Relaxed crystal structures

NiP2Se7 (P-3m1), relaxed in r2SCAN+rVV10:
{"group": "P-3m1", "cell": {"a": 3.508, "c": 18.738}, "sites": [["Ni", "1a", 0, 0, 0], ["P", "2d", "1/3", "2/3", 0.3038], ["Se", "1b", 0, 0, 0.5], ["Se", "2c", 0, 0, 0.2233], ["Se", "2d", "1/3", "2/3", 0.614], ["Se", "2d", "1/3", "2/3", 0.9338]]}

NiP2Se7 (C2), relaxed in r2SCAN+rVV10:
{"group": "C2", "cell": {"a": 6.629, "b": 10.714, "c": 7.239, "beta": 112.53}, "sites": [["Ni", "2a", 0, 0.667, 0], ["Se", "2a", 0, 0.3324, 0], ["P", "4c", 0.0478, -0.011, 0.1651], ["Se", "4c", 0.735, 0.0074, 0.2265], ["Se", "4c", 0.2706, 0.1547, 0.2459], ["Se", "4c", 0.1903, 0.8125, 0.2896]]}

NiP2Se7 (C2/c), relaxed in r2SCAN+rVV10:
{"group": "C2/c", "cell": {"a": 9.825, "b": 6.801, "c": 18.908, "beta": 107.72}, "sites": [["Ni", "4a", 0, 0, 0], ["Se", "4e", 0, 0.2301, 0.25], ["P", "8f", 0.0115, 0.0244, 0.1561], ["Se", "8f", 0.0805, -0.2644, 0.2148], ["Se", "8f", 0.1805, 0.082, 0.1078], ["Se", "8f", -0.1735, 0.0525, 0.0593]]}

NiP2Se7 (C2/m), relaxed in r2SCAN+rVV10:
{"group": "C2/m", "cell": {"a": 6.148, "b": 10.726, "c": 30.101, "beta": 90.99}, "sites": [["Ni", "8j", -0.1525, 0.3328, 0.1092], ["P", "4i", -0.1554, 0, 0.073], ["P", "4i", -0.1484, 0, 0.1458], ["Se", "4i", 0.1931, 0, 0.0567], ["Se", "8j", -0.3313, 0.174, 0.0567], ["Se", "4i", -0.497, 0, 0.1618], ["Se", "8j", 0.0259, 0.1751, 0.1619], ["P", "4i", 0.2117, 0, 0.2649], ["P", "4i", 0.2558, 0, 0.3753], ["Se", "4i", -0.0139, 0, 0.3229], ["Se", "8j", 0.4308, 0.1645, 0.2771], ["Se", "8j", 0.4554, 0.1659, 0.3572], ["Se", "4i", -0.2596, 0, 0.4487], ["Se", "8j", -0.0167, 0.1673, 0.4609]]}

NiP2Se7 (P-1), relaxed in r2SCAN+rVV10:
{"group": "P-1", "cell": {"a": 6.199, "b": 6.755, "c": 12.814, "alpha": 99.22, "beta": 90.57, "gamma": 104.35}, "sites": [["Ni", "2i", 0.2395, 0.4704, 0.4298], ["P", "2i", 0.2501, 0.4147, 0.711], ["P", "2i", 0.3064, 0.7505, 0.7004], ["Se", "2i", 0.0133, 0.1798, 0.2993], ["Se", "2i", 0.0172, 0.2836, 0.5712], ["Se", "2i", 0.0929, 0.4214, 0.871], ["Se", "2i", 0.413, 0.6537, 0.9582], ["Se", "2i", 0.4355, 0.6667, 0.289], ["Se", "2i", 0.4963, 0.9343, 0.8492], ["Se", "2i", 0.4972, 0.7628, 0.556]]}

NiP2Se7 (C2/m), relaxed in r2SCAN+rVV10:
{"group": "C2/m", "cell": {"a": 6.152, "b": 10.721, "c": 59.794, "beta": 88.8}, "sites": [["Ni", "8j", -0.1726, 0.333, 0.055], ["P", "4i", -0.1695, 0, 0.0367], ["P", "4i", -0.1757, 0, 0.0733], ["Se", "4i", 0.1821, 0, 0.0285], ["Se", "8j", -0.3421, 0.1742, 0.0286], ["Se", "4i", -0.5272, 0, 0.0815], ["Se", "8j", -0.003, 0.1742, 0.0815], ["Ni", "8j", -0.5182, 0.3328, 0.165], ["P", "4i", -0.5144, 0, 0.1468], ["P", "4i", -0.5209, 0, 0.1834], ["Se", "4i", -0.163, 0, 0.1386], ["Se", "8j", -0.6872, 0.1741, 0.1386], ["Se", "4i", -0.8724, 0, 0.1915], ["Se", "8j", -0.3496, 0.1751, 0.1915], ["P", "4i", -0.1827, 0, 0.2434], ["P", "4i", -0.1584, 0, 0.299], ["Se", "4i", -0.4185, 0, 0.2726], ["Se", "8j", 0.0342, 0.1646, 0.2495], ["Se", "8j", 0.0443, 0.166, 0.2898], ["Se", "4i", -0.6874, 0, 0.3358], ["Se", "8j", -0.4471, 0.1674, 0.342], ["Se", "8j", -0.4288, 0.1671, 0.3814], ["Se", "4i", -0.188, 0, 0.3876], ["P", "4i", -0.7079, 0, 0.4253], ["P", "4i", -0.7119, 0, 0.4813], ["Se", "4i", -0.4628, 0, 0.453], ["Se", "8j", -0.9178, 0.1656, 0.4334], ["Se", "8j", -0.9197, 0.166, 0.4738]]}

NiP2Se7 (P-1), relaxed in r2SCAN+rVV10:
{"group": "P-1", "cell": {"a": 6.159, "b": 10.568, "c": 32.242, "alpha": 92.92, "beta": 88.84, "gamma": 89.92}, "sites": [["Ni", "2i", -0.1751, 0.3492, 0.1024], ["Ni", "2i", -0.1751, 0.6829, 0.1025], ["Ni", "2i", 0.3254, 0.8489, 0.1024], ["Ni", "2i", 0.3254, 0.1833, 0.1024], ["P", "2i", -0.1709, 0.0108, 0.0684], ["P", "2i", 0.3285, 0.5109, 0.0687], ["P", "2i", -0.1769, 0.0214, 0.1364], ["P", "2i", 0.3223, 0.5213, 0.1368], ["Se", "2i", 0.1799, 0.0084, 0.053], ["Se", "2i", 0.6791, 0.5084, 0.0532], ["Se", "2i", -0.3449, 0.1838, 0.0531], ["Se", "2i", -0.3448, 0.8331, 0.0531], ["Se", "2i", 0.1548, 0.6837, 0.0533], ["Se", "2i", 0.1549, 0.3334, 0.0533], ["Se", "2i", 0.4724, 0.0238, 0.1515], ["Se", "2i", -0.0281, 0.5236, 0.1522], ["Se", "2i", -0.0059, 0.2002, 0.1519], ["Se", "2i", -0.0057, 0.8469, 0.1516], ["Se", "2i", 0.4951, 0.6995, 0.1521], ["Se", "2i", 0.4956, 0.3475, 0.1518], ["P", "2i", 0.1656, 0.0377, 0.2446], ["P", "2i", 0.6602, 0.5357, 0.2522], ["P", "2i", 0.1666, 0.0587, 0.3479], ["P", "2i", 0.6731, 0.5686, 0.3557], ["Se", "2i", -0.081, 0.048, 0.2971], ["Se", "2i", 0.4193, 0.554, 0.3057], ["Se", "2i", 0.3896, 0.2032, 0.2577], ["Se", "2i", 0.3696, 0.8706, 0.2584], ["Se", "2i", 0.8775, 0.7042, 0.2612], ["Se", "2i", 0.8709, 0.3731, 0.2676], ["Se", "2i", 0.3705, 0.2257, 0.3324], ["Se", "2i", 0.3914, 0.8954, 0.3329], ["Se", "2i", 0.8819, 0.7287, 0.3361], ["Se", "2i", 0.8791, 0.3962, 0.3425], ["Se", "2i", 0.1855, 0.2757, 0.4254], ["Se", "2i", 0.2038, 0.7719, 0.4212], ["Se", "2i", 0.3759, 0.4473, 0.4589], ["Se", "2i", 0.3829, 0.945, 0.4563], ["Se", "2i", 0.1259, 0.1109, 0.4728], ["Se", "2i", 0.1188, 0.615, 0.4703]]}

NiP2Se7 (C2/m), relaxed in r2SCAN+rVV10:
{"group": "C2/m", "cell": {"a": 12.837, "b": 6.879, "c": 6.133, "beta": 108.69}, "sites": [["Ni", "2a", 0, 0, 0], ["P", "4i", 0.0901, 0, 0.5259], ["Se", "2d", 0, 0.5, 0.5], ["Se", "4i", 0.1754, 0, 0.8859], ["Se", "8j", 0.1026, 0.2465, 0.3025]]}

NiP2Se7 (C2), relaxed in r2SCAN:
{"group": "C2", "cell": {"a": 9.133, "b": 9.738, "c": 7.311, "beta": 59.17}, "sites": [["Ni", "2a", 0, 0, 0], ["Se", "2a", 0, 0.4947, 0], ["P", "4c", 0.3414, -0.1488, -0.0757], ["Se", "4c", 0.2924, -0.016, -0.2831], ["Se", "4c", 0.0726, -0.1696, 0.182], ["Se", "4c", 0.4662, -0.3414, -0.2324]]}

NiP2Se7 (P-1), relaxed in r2SCAN+rVV10:
{"group": "P-1", "cell": {"a": 6.168, "b": 7.624, "c": 11.982, "alpha": 95.31, "beta": 96.73, "gamma": 115.78}, "sites": [["Ni", "2i", 0.2354, 0.5036, 0.4262], ["P", "2i", 0.2038, 0.3063, 0.6943], ["P", "2i", 0.3596, 0.6307, 0.735], ["Se", "2i", -0.0706, 0.2835, 0.257], ["Se", "2i", -0.0341, 0.2675, 0.5257], ["Se", "2i", -0.0027, 0.1611, 0.8155], ["Se", "2i", 0.4075, 0.8306, 0.017], ["Se", "2i", 0.4684, 0.7377, 0.3133], ["Se", "2i", 0.617, 0.7151, 0.9092], ["Se", "2i", 0.5574, 0.7215, 0.5887]]}

NiP2Se7 (P212121), relaxed in r2SCAN+rVV10:
{"group": "P2_12_12_1", "cell": {"a": 7.185, "b": 10.965, "c": 12.325}, "sites": [["Ni", "4a", 0.0979, 0.053, 0.2062], ["P", "4a", 0.1346, 0.8549, 0.2479], ["P", "4a", 0.146, 0.0184, 0.9506], ["Se", "4a", 0.1012, 0.2709, 0.1609], ["Se", "4a", 0.1032, 0.1848, 0.8466], ["Se", "4a", 0.1042, 0.5063, 0.4454], ["Se", "4a", 0.1444, 0.958, 0.5806], ["Se", "4a", 0.1898, 0.5522, 0.1969], ["Se", "4a", 0.1911, 0.7346, 0.1014], ["Se", "4a", 0.2029, 0.8624, 0.8408]]}
